Relaxed structures: amorphous SiO2/HfO2 with an oxide layer of 75% Ge and 25% Tc

Each slab has the added oxide between SiO2 below and HfO2 above. Learned potentials melted, quenched and relaxed it. DFT then relaxed only its middle, for up to 12 steps.

A slab (Ge6Hf24O115Si24Tc2), relaxed in r2SCAN:
171
Lattice="10.5 0 0 0 10.5 0 0 0 30" pbc="T T F"
O 8.124 0.929 5.275
O 7.974 6.078 5.419
O 0.269 1.223 5.547
O 9.106 3.44 5.476
O 7.489 8.835 5.492
O 5.513 0.102 5.589
Si 9.298 1.867 5.913
Si 7.098 10.354 5.937
O 2.879 0.58 6.088
O 4.642 2.486 6.18
Si 8.251 4.642 6.198
O 5.643 7.14 6.213
Si 7.268 7.373 6.173
O 6.774 4.021 6.398
O 4.247 4.987 6.435
O 1.047 9.253 6.352
Si 1.318 0.357 6.468
Si 4.408 0.924 6.472
O 2.831 7.26 6.532
Si 5.257 3.793 6.867
Si 4.265 6.544 6.855
Si 1.547 7.996 7.258
O 7.22 0.104 7.549
O 9.171 1.807 7.534
O 0.276 7.023 7.541
O 9.016 5.047 7.587
O 8.074 7.434 7.606
O 1.049 0.831 8.005
O 4.71 0.629 8.062
Si 9.333 6.546 8.161
O 5.75 8.758 8.366
O 5.366 3.629 8.479
O 4.401 6.579 8.477
Si 6.03 10.327 8.603
Si 10.263 1.562 8.686
O 2.059 8.61 8.666
O 2.837 3.448 9.039
O 0.228 3.031 9.196
Si 5.097 7.707 9.404
Si 4.323 3.257 9.674
O 9.287 6.726 9.764
O 9.619 0.696 9.856
Si 1.493 3.651 9.964
O 6.485 0.216 10.075
O 1.333 5.25 10.215
Si 2.512 8.765 10.192
O 4.104 8.608 10.28
O 6.1 7.137 10.533
O 2.176 10.243 10.643
O 4.201 1.896 10.666
O 4.96 4.047 10.998
O 9.997 8.935 11.06
Si 9.395 7.447 11.213
O 2.017 7.572 11.176
Si 9.724 0.027 11.325
O 1.674 2.96 11.388
Si 1.358 6.167 11.537
Si 6.713 0.194 11.676
O 8.275 0.144 12.032
Hf 2.24 1.144 11.962
Si 4.999 2.729 12.017
Si 6.465 7.719 12.012
O 10.375 6.493 12.095
O 8.056 7.523 12.086
O 0.289 0.772 12.242
O 6.08 9.29 12.243
O 6.148 1.588 12.281
O 2.083 5.383 12.803
O 3.771 2.419 13.119
O 5.798 6.809 13.195
O 5.653 3.878 13.412
O 2.455 0.05 13.626
Ge 6.272 5.412 14.106
Ge 1.311 5.018 14.292
O 7.987 5.318 14.33
O 0.059 9.47 14.577
O 10.421 4.026 14.79
Si 1.411 10.427 14.8
Hf 4.366 3.236 14.854
O 8.122 0.618 15.017
O 2.42 3.895 15.213
O 0.759 1.334 15.302
O 1.163 6.453 15.254
O 8.087 8.391 15.404
O 5.107 5.22 15.504
O 5.362 1.702 15.602
Tc 9.017 9.787 15.552
Ge 8.785 4.378 15.66
O 3.713 7.332 15.866
O 7.252 3.502 15.975
O 2.228 9.79 16.06
Hf 1.089 2.842 16.503
O 9.214 5.785 16.68
O 9.595 3.033 16.833
Ge 0.385 6.25 16.815
Ge 6.429 2.253 16.88
Tc 4.645 6.531 17.005
O 6.384 6.923 17.055
O 2.619 1.731 17.173
O 9.407 10.046 17.181
Si 2.583 0.12 17.38
O 1.107 4.819 17.669
O 0.786 7.667 17.673
O 5.14 2.83 17.912
O 4.033 5.119 17.916
O 4.012 10.191 17.986
O 7.539 1.499 18.058
O 6.818 9.43 18.104
O 4.402 7.522 18.527
O 1.39 10.184 18.467
Hf 9.096 2.754 18.731
O 7.914 4.325 18.677
Ge 6.748 7.797 18.741
O 0.726 2.538 18.916
O 8.394 7.421 19.061
Hf 7.525 0.039 19.631
Hf 0.967 7.912 19.596
Hf 4.487 2.458 19.687
Hf 1.108 4.623 19.731
O 6.241 6.382 19.842
O 9.286 1.088 19.925
O 10.351 6.227 19.895
O 2.419 6.282 19.903
Hf 4.314 9.849 19.865
Hf 0.865 0.678 20.046
O 5.781 0.954 20.033
Hf 4.352 5.626 20.013
Hf 8.334 5.642 19.987
O 2.986 1.057 20.153
O 2.969 3.839 20.317
O 5.702 3.875 20.411
O 9.712 3.902 20.433
O 2.656 8.883 20.439
O 6.181 8.953 20.403
O 10.13 9.178 20.375
O 0.953 5.059 22.037
O 4.45 5.067 22.035
O 7.949 5.068 22.037
O 0.949 10.309 22.033
O 4.449 10.316 22.03
O 7.949 10.316 22.032
O 0.951 2.533 22.228
O 4.45 2.541 22.231
O 7.953 2.542 22.225
O 0.95 7.783 22.218
O 4.451 7.789 22.232
O 7.949 7.79 22.23
Hf 2.7 3.654 22.52
Hf 6.201 3.658 22.516
Hf 9.703 3.656 22.519
Hf 2.699 8.903 22.512
Hf 6.199 8.906 22.517
Hf 9.701 8.905 22.513
Hf 0.949 1.065 23.618
Hf 4.449 1.068 23.616
Hf 7.95 1.072 23.614
Hf 0.95 6.32 23.617
Hf 4.449 6.318 23.621
Hf 7.949 6.321 23.622
O 2.698 2.215 24.048
O 6.202 2.218 24.04
O 9.7 2.217 24.045
O 2.703 5.026 23.991
O 6.198 5.027 23.989
O 9.7 5.027 23.99
O 2.695 7.468 24.043
O 6.2 7.469 24.049
O 9.703 7.47 24.041
O 2.698 10.273 23.984
O 6.197 10.278 23.987
O 9.699 10.275 23.985

A slab (Ge6Hf24O115Si24Tc2), relaxed in r2SCAN:
171
Lattice="10.5 0 0 0 10.5 0 0 0 30" pbc="T T F"
O 7.371 4.934 5.332
O 4.651 5.591 5.304
O 2.756 3.813 5.54
O 6.246 7.569 5.519
O 1.428 1.684 5.579
O 9.384 2.866 5.574
O 9.777 0.232 5.844
Si 6.162 5.963 5.821
O 4.251 1.66 6.006
Si 10.389 1.69 6.148
Si 3.29 5.213 6.123
O 2.093 6.323 6.135
O 6.211 10.37 6.145
Si 2.782 2.344 6.228
O 6.855 2.518 6.184
Si 8.045 3.649 6.16
O 8.3 8.687 6.292
O 0.492 8.458 6.482
Si 6.706 8.83 6.465
Si 5.757 1.38 6.619
Si 9.676 9.382 6.727
Si 1.117 7.121 7.174
O 6.214 5.723 7.427
O 8.59 4.231 7.6
O 3.717 4.89 7.653
O 10.267 6.33 7.66
O 10.495 1.789 7.779
O 2.528 2.356 7.847
O 6.161 8.542 7.962
O 5.701 1.542 8.232
O 9.468 9.701 8.298
Si 9.78 4.975 8.426
O 2.06 7.514 8.445
O 0.676 4.146 8.464
Si 5.046 5.304 8.458
Si 1.121 2.605 8.621
O 4.743 6.64 9.27
Si 5.187 8.193 9.288
O 3.747 8.866 9.539
O 5.272 4.199 9.596
Si 8.68 9.823 9.711
O 7.238 0.181 9.824
Si 6.005 1.339 9.823
O 1.598 1.976 10.02
O 9.586 5.305 9.996
Si 2.415 7.819 10.034
O 8.456 8.211 10.019
O 1.739 6.24 10.358
O 1.163 8.824 10.363
O 4.43 1.101 10.455
O 6.751 2.543 10.717
O 6.044 8.239 10.693
O 9.752 10.498 10.775
Si 2.868 1.474 10.946
Si 0.408 5.599 10.931
Ge 6.269 4.234 11.025
O 7.138 5.806 10.987
Si 7.412 7.445 11.019
Si 0.645 9.886 11.415
O 0.823 4.184 11.631
O 3.118 7.743 11.659
O 1.956 0.347 11.784
O 3.157 2.824 11.84
O 10.368 6.523 12.129
Si 2.156 3.904 12.484
O 8.112 7.838 12.456
O 5.628 4.161 12.669
O 0.063 9.094 12.775
O 2.845 5.321 12.897
Si 9.679 7.724 12.896
Si 3.333 6.887 12.95
O 4.913 6.781 13.406
O 1.706 3.126 13.857
Ge 5.457 5.242 14.034
O 2.602 7.603 14.29
O 6.041 2.033 14.411
O 9.631 7.196 14.426
O 7.04 7.781 14.625
O 5.018 9.503 14.648
O 9.539 4.01 14.917
O 6.936 5.184 14.956
Ge 0.677 3.569 15.125
O 4.264 4.934 15.351
Tc 6.43 9.076 15.444
O 7.821 10.269 15.458
O 3.596 1.969 15.659
O 1.284 5.218 15.715
Si 2.248 8.293 15.674
Ge 10.422 6.492 15.761
O 2.258 9.932 15.79
Tc 5.258 1.991 15.904
O 0.806 2.212 16.242
Hf 8.09 4.379 16.292
O 0.811 7.887 16.302
Ge 1.182 0.57 16.609
O 5.696 0.547 16.699
Ge 8.541 0.697 16.827
O 8.384 2.379 16.82
O 5.981 3.407 16.847
O 10.083 10.417 16.813
Hf 3.144 5.331 16.882
O 9.308 5.872 16.879
O 3.17 7.678 16.956
O 6.179 8.363 17.068
O 2.732 3.549 17.571
O 1.815 0.313 18.262
O 7.489 5.102 18.321
O 7.777 0.112 18.376
O 4.532 5.265 18.48
O 1.468 5.609 18.532
Hf 2.611 8.862 18.644
Hf 6.087 3.75 18.914
O 4.47 9.701 18.91
O 4.997 2.122 19.041
Hf 6.497 8.96 18.97
Hf 1.808 3.657 19.249
O 8.203 7.953 19.285
O 0.782 8.386 19.33
O 0.209 2.476 19.416
O 7.635 2.844 19.84
Hf 7.871 6.196 19.983
O 2.991 7.503 20.048
Hf 0.979 6.631 20.139
O 5.913 7.433 20.101
Hf 0.98 0.826 20.158
Hf 4.27 0.792 20.192
Hf 7.99 1.042 20.214
O 2.649 2.123 20.306
Hf 4.396 6.156 20.252
O 9.719 5.585 20.551
O 6.297 10.419 20.619
O 9.683 0.063 20.701
O 6.104 4.911 20.674
O 2.615 4.976 20.725
O 2.603 10.107 20.681
O 0.927 1.002 22.34
O 4.421 1.001 22.334
O 7.93 1.004 22.332
O 0.927 6.251 22.336
O 4.424 6.252 22.336
O 7.928 6.255 22.334
O 0.925 3.729 22.53
O 4.422 3.73 22.525
O 7.924 3.732 22.527
O 0.927 8.978 22.528
O 4.423 8.98 22.532
O 7.927 8.984 22.528
Hf 2.673 4.85 22.821
Hf 6.173 4.849 22.82
Hf 9.674 4.849 22.82
Hf 2.675 10.098 22.825
Hf 6.175 10.097 22.819
Hf 9.678 10.1 22.821
Hf 0.924 2.265 23.922
Hf 4.423 2.264 23.915
Hf 7.924 2.263 23.915
Hf 0.925 7.514 23.919
Hf 4.425 7.513 23.92
Hf 7.926 7.516 23.916
O 2.676 0.975 24.294
O 6.176 0.974 24.285
O 9.675 0.974 24.291
O 2.675 3.416 24.347
O 6.172 3.413 24.341
O 9.672 3.415 24.345
O 2.674 6.224 24.291
O 6.176 6.224 24.288
O 9.675 6.226 24.288
O 6.175 8.665 24.345
O 9.675 8.667 24.346
O 2.673 8.665 24.352

A slab (Ge6Hf24O115Si24Tc2), relaxed in r2SCAN:
171
Lattice="10.5 0 0 0 10.5 0 0 0 30" pbc="T T F"
O 0.847 8.879 5.356
O 0.932 1.259 5.571
O 0.265 6.257 5.683
O 2.784 7.264 5.698
Si 1.23 7.497 6.126
Si 0.783 10.255 6.207
O 1.045 3.868 6.276
O 8.918 4.305 6.345
O 5.348 8.243 6.308
O 4.71 5.647 6.436
Si 10.377 4.962 6.589
Si 4.135 7.156 6.555
Si 1.398 2.364 6.7
O 9.794 10.191 6.803
O 8.168 1.87 6.926
O 2.973 2.084 7.002
O 4.761 0.127 7.092
O 6.418 3.913 7.123
O 2.071 10.156 7.225
Si 7.937 3.423 7.3
O 7.31 9.97 7.308
Si 5.804 9.42 7.376
Si 8.584 0.428 7.55
Si 3.33 0.616 7.632
Si 5.347 4.935 7.751
O 1.03 7.616 7.755
O 0.608 2.029 8.081
O 3.703 7.353 8.114
O 10.328 5.417 8.152
O 4.253 4.157 8.661
O 5.888 6.121 8.773
O 8.192 3.64 8.873
Si 0.256 6.779 8.92
O 5.713 8.797 8.88
O 9.165 0.664 9.072
O 3.46 0.611 9.239
Si 4.938 7.411 9.17
Si 10.491 1.498 9.471
O 9.498 7.674 9.464
O 1.116 6.215 10.108
O 2.595 2.858 10.238
Si 3.962 3.725 10.188
O 1.094 0.654 10.3
O 10.106 2.748 10.414
Si 8.611 3.331 10.399
Si 2.589 1.254 10.485
O 5.088 2.651 10.797
O 4.657 7.432 10.757
O 7.635 2.159 10.897
O 3.724 5.072 11.02
Si 8.889 7.792 10.965
O 7.579 6.825 11.136
O 8.402 9.262 11.416
O 8.554 4.54 11.466
Si 6.253 1.817 11.602
Si 0.998 6.562 11.681
Si 3.713 6.558 11.732
O 6.259 0.203 11.822
O 2.341 7.465 11.831
O 10.097 7.326 11.959
O 2.999 1.083 12.091
Si 7.554 5.587 12.182
O 6.16 4.803 12.522
O 1.217 5.214 12.489
Si 7.375 9.774 12.567
O 6.285 2.299 13.149
O 3.953 6.202 13.281
O 6.627 8.523 13.29
Ge 2.853 2.021 13.573
O 4.036 3.421 13.585
Si 5.669 3.7 13.622
O 7.915 6.24 13.63
O 8.239 10.486 13.786
O 9.567 3.698 13.921
Hf 2.439 5.128 14.043
O 1.632 3.135 14.121
Si 7.091 7.423 14.385
O 0.156 9.086 14.681
O 3.004 0.875 14.891
O 1.247 6.413 14.883
O 6.14 3.934 15.142
Ge 9.127 9.75 15.126
O 0.052 1.362 15.165
Tc 10.145 2.999 15.318
O 5.864 6.95 15.283
O 8.132 8.184 15.447
O 3.571 5.149 15.9
Hf 1.259 7.997 15.944
O 3.221 8.107 16.176
O 8.609 2.879 16.316
O 0.686 3.999 16.312
Ge 7.292 4.09 16.425
O 8.067 5.601 16.359
Ge 2.409 0.78 16.538
Hf 4.566 6.873 16.743
O 9.005 10.356 16.746
O 1.282 10.086 17.023
O 3.97 0.192 17.193
Hf 2.564 4.427 17.433
Hf 8.28 7.269 17.42
O 10.258 7.976 17.394
O 2.324 2.256 17.532
O 1.564 6.087 17.622
O 6.36 3.827 17.877
O 6.317 7.345 18
O 6.324 10.245 18.222
O 4.135 5.561 18.309
Hf 10.09 9.94 18.466
O 10.466 1.531 18.662
Tc 4.794 0.188 18.779
O 9.174 5.988 18.757
O 4.208 8.709 18.78
O 8.356 8.762 18.996
O 4.728 1.86 19.077
Hf 0.588 6.928 19.108
O 1.118 8.818 19.411
Ge 6.577 3.301 19.538
O 2.513 3.904 19.499
O 7.302 1.727 19.645
Hf 1.686 2.045 19.636
Hf 6.424 8.275 19.794
O 2.746 0.324 19.866
O 8.119 4.003 20.222
Hf 9.173 1.902 20.308
Hf 3.811 5.378 20.262
O 2.322 6.787 20.267
Hf 3.016 8.74 20.363
Ge 8.662 5.7 20.522
O 10.019 0.121 20.615
O 5.296 3.873 20.59
O 5.222 10.011 20.571
O 0.208 3.143 20.717
O 7.344 6.795 20.692
O 4.845 7.117 20.725
O 10.181 6.611 20.859
O 3.77 1.724 22.385
O 9.017 1.722 22.381
O 3.765 5.216 22.387
O 9.015 5.216 22.389
O 3.769 8.715 22.388
O 9.017 8.713 22.387
O 1.043 1.718 22.581
O 6.294 1.717 22.577
O 1.04 5.218 22.59
O 6.292 5.216 22.584
O 1.043 8.715 22.584
O 6.293 8.716 22.581
Hf 5.177 3.466 22.869
Hf 10.428 3.467 22.874
Hf 5.178 6.964 22.871
Hf 10.428 6.966 22.877
Hf 5.181 10.467 22.87
Hf 10.431 10.467 22.868
Hf 2.515 1.718 23.969
Hf 7.765 1.718 23.965
Hf 2.514 5.215 23.974
Hf 7.763 5.215 23.972
Hf 2.514 8.715 23.972
Hf 7.763 8.715 23.97
O 3.806 3.466 24.343
O 9.057 3.466 24.345
O 3.805 6.966 24.342
O 9.055 6.967 24.347
O 3.808 10.469 24.34
O 9.057 10.469 24.335
O 1.365 3.465 24.401
O 6.615 3.465 24.395
O 1.365 6.969 24.404
O 6.615 6.967 24.397
O 1.368 10.468 24.395
O 6.618 10.469 24.395
